Relaxed surfaces of MgTi3N (Pm-3m)

Miller indices refer to the conventional cell with roughly a = 4.2 Å. A slab's termination, or an adsorbate's site, needn't be the most stable one. Unless it was free, the lattice is the bulk crystal's, which may come from another functional.

A (100) slab (2 Mg, 2 N and 6 Ti atoms), relaxed in RPBE with the first 5 atoms held:
10
Lattice="4.2261 0 0 0 4.2261 0 0 0 21.0392" pbc="T T F"
Mg 0 0 6.031
Ti 2.113 2.113 6.227
Ti 2.113 0 8.213
Ti 0 2.113 8.213
N 2.113 2.113 8.213
Mg 0 0 10.333
Ti 2.113 2.113 10.321
Ti 2.113 0 12.359
Ti 0 2.113 12.359
N 2.113 2.113 12.567

A (100) slab (2 Mg, 2 N and 6 Ti atoms), relaxed in RPBE with the first 5 atoms held:
10
Lattice="4.2261 0 0 0 4.2261 0 0 0 21.0392" pbc="T T F"
N 2.113 2.113 5.972
Ti 2.113 0 6.181
Ti 0 2.113 6.181
Mg 0 0 8.213
Ti 2.113 2.113 8.213
N 2.113 2.113 10.255
Ti 2.113 0 10.426
Ti 0 2.113 10.426
Ti 2.113 2.113 12.296
Mg 0 0 12.548

A (100) slab with N added as an adsorbate (4 Mg, 5 N and 12 Ti atoms), relaxed in RPBE with the first 10 atoms held:
21
Lattice="4.2261 4.2261 0 -4.2261 4.2261 0 0 0 21.0392" pbc="T T F"
Mg 0 0 6.031
Mg 0 4.226 6.031
Ti -2.113 2.113 6.227
Ti 2.113 2.113 6.227
N -2.113 2.113 8.213
Ti 0 2.113 8.213
N 2.113 2.113 8.213
Ti -2.113 4.226 8.213
Ti 2.113 4.226 8.213
Ti 0 6.339 8.213
Mg 0 0 10.301
Ti -2.113 2.113 10.304
Ti 2.113 2.113 10.304
Mg 0 4.226 10.381
Ti 0 2.001 12.416
Ti -2.225 4.226 12.416
Ti 2.225 4.226 12.416
Ti 0 6.451 12.416
N -2.113 2.113 12.535
N 2.113 2.113 12.535
N 0 -0.001 12.653
